Relaxed crystal structures

BaCo4Pt2 (P-3), relaxed in r2SCAN:
{"group": "P-3", "cell": {"a": 4.387, "c": 59.844}, "sites": [["Ba", "2c", 0, 0, 0.037], ["Ba", "2c", 0, 0, 0.1124], ["Ba", "2c", 0, 0, 0.189], ["Ba", "2c", 0, 0, 0.2655], ["Co", "2c", 0, 0, 0.3173], ["Co", "2d", "1/3", "2/3", 0.3157], ["Co", "2d", "1/3", "2/3", 0.3818], ["Co", "2d", "1/3", "2/3", 0.6161], ["Co", "6g", -0.0001, 0.3332, 0.4837], ["Co", "6g", 0.0003, 0.3332, 0.5499], ["Co", "6g", 0.0018, 0.338, 0.4172], ["Co", "6g", 0.005, 0.6588, 0.652], ["Pt", "2c", 0, 0, 0.3821], ["Pt", "2d", "1/3", "2/3", 0.0722], ["Pt", "2d", "1/3", "2/3", 0.1504], ["Pt", "2d", "1/3", "2/3", 0.2282], ["Pt", "2d", "1/3", "2/3", 0.6896], ["Pt", "2d", "1/3", "2/3", 0.7719], ["Pt", "2d", "1/3", "2/3", 0.8496], ["Pt", "2d", "1/3", "2/3", 0.9278]]}

BaCo4Pt2 (P-3), relaxed in r2SCAN:
{"group": "P-3", "cell": {"a": 4.364, "c": 29.776}, "sites": [["Ba", "2c", 0, 0, 0.0773], ["Ba", "2c", 0, 0, 0.2319], ["Pt", "2d", "1/3", "2/3", 0], ["Pt", "2d", "1/3", "2/3", 0.1567], ["Pt", "2d", "1/3", "2/3", 0.8434], ["Pt", "2d", "1/3", "2/3", 0.6757], ["Co", "2c", 0, 0, 0.3366], ["Co", "2d", "1/3", "2/3", 0.3299], ["Co", "6g", -0.0019, 0.3355, 0.3994], ["Co", "6g", 0.0013, 0.6679, 0.4668]]}

BaCo4Pt2 (C2/m), relaxed in r2SCAN:
{"group": "C2/m", "cell": {"a": 4.34, "b": 7.612, "c": 29.782, "beta": 90.26}, "sites": [["Ba", "4i", 0.0024, 0, 0.0773], ["Ba", "4i", 0.007, 0, 0.2317], ["Pt", "4g", 0, 0.334, 0], ["Pt", "8j", 0.0048, 0.334, 0.1564], ["Pt", "4i", 0.5075, 0, 0.3228], ["Co", "8j", 0.5085, 0.3265, 0.335], ["Co", "4i", 0.1726, 0, 0.3986], ["Co", "8j", 0.1658, 0.3388, 0.399], ["Co", "4i", 0.832, 0, 0.4676], ["Co", "8j", 0.8296, 0.3325, 0.4671]]}

BaCo4Pt2 (P-3), relaxed in r2SCAN:
{"group": "P-3", "cell": {"a": 4.36, "c": 73.586}, "sites": [["Ba", "2c", 0, 0, 0.0315], ["Ba", "2c", 0, 0, 0.0944], ["Ba", "2c", 0, 0, 0.1572], ["Ba", "2c", 0, 0, 0.2199], ["Ba", "2c", 0, 0, 0.2826], ["Pt", "2d", "1/3", "2/3", 0], ["Pt", "2d", "1/3", "2/3", 0.063], ["Pt", "2d", "1/3", "2/3", 0.937], ["Pt", "2d", "1/3", "2/3", 0.1261], ["Pt", "2d", "1/3", "2/3", 0.8739], ["Pt", "2d", "1/3", "2/3", 0.1892], ["Pt", "2d", "1/3", "2/3", 0.8108], ["Pt", "2d", "1/3", "2/3", 0.2525], ["Pt", "2d", "1/3", "2/3", 0.7475], ["Pt", "2d", "1/3", "2/3", 0.6804], ["Co", "2c", 0, 0, 0.3253], ["Co", "2d", "1/3", "2/3", 0.324], ["Co", "6g", -0.0069, 0.3375, 0.3504], ["Co", "6g", 0.0017, 0.6686, 0.3782], ["Co", "6g", 0, 0.3335, 0.4046], ["Co", "6g", 0.0001, 0.6667, 0.4325], ["Co", "6g", -0.0002, 0.3333, 0.4589], ["Co", "6g", 0.0001, 0.6668, 0.4868]]}

BaCo4Pt2 (P42/mnm), relaxed in r2SCAN:
{"group": "P4_2/mnm", "cell": {"a": 7.962, "c": 3.778}, "sites": [["Ba", "2b", 0, 0, 0.5], ["Co", "8i", 0.0762, 0.3751, 0], ["Pt", "4g", 0.23, 0.77, 0]]}

BaCo4Pt2 (P-3), relaxed in r2SCAN:
{"group": "P-3", "cell": {"a": 4.367, "c": 73.659}, "sites": [["Ba", "2c", 0, 0, 0.0314], ["Ba", "2c", 0, 0, 0.0942], ["Ba", "2c", 0, 0, 0.1569], ["Ba", "2c", 0, 0, 0.2195], ["Ba", "2c", 0, 0, 0.2821], ["Pt", "2d", "1/3", "2/3", 0], ["Pt", "2d", "1/3", "2/3", 0.0629], ["Pt", "2d", "1/3", "2/3", 0.9371], ["Pt", "2d", "1/3", "2/3", 0.1258], ["Pt", "2d", "1/3", "2/3", 0.8742], ["Pt", "2d", "1/3", "2/3", 0.1888], ["Pt", "2d", "1/3", "2/3", 0.8112], ["Pt", "2d", "1/3", "2/3", 0.2521], ["Pt", "2d", "1/3", "2/3", 0.748], ["Pt", "2d", "1/3", "2/3", 0.6809], ["Co", "2c", 0, 0, 0.3245], ["Co", "2d", "1/3", "2/3", 0.3232], ["Co", "6g", 0.0003, 0.3365, 0.3499], ["Co", "2c", 0, 0, 0.3767], ["Co", "2d", "1/3", "2/3", 0.3769], ["Co", "2d", "1/3", "2/3", 0.6225], ["Co", "6g", 0.0009, 0.6678, 0.4043], ["Co", "6g", -0.0002, 0.3334, 0.4317], ["Co", "2c", 0, 0, 0.459], ["Co", "2d", "1/3", "2/3", 0.459], ["Co", "2d", "1/3", "2/3", 0.541], ["Co", "6g", 0.0001, 0.6667, 0.4863]]}
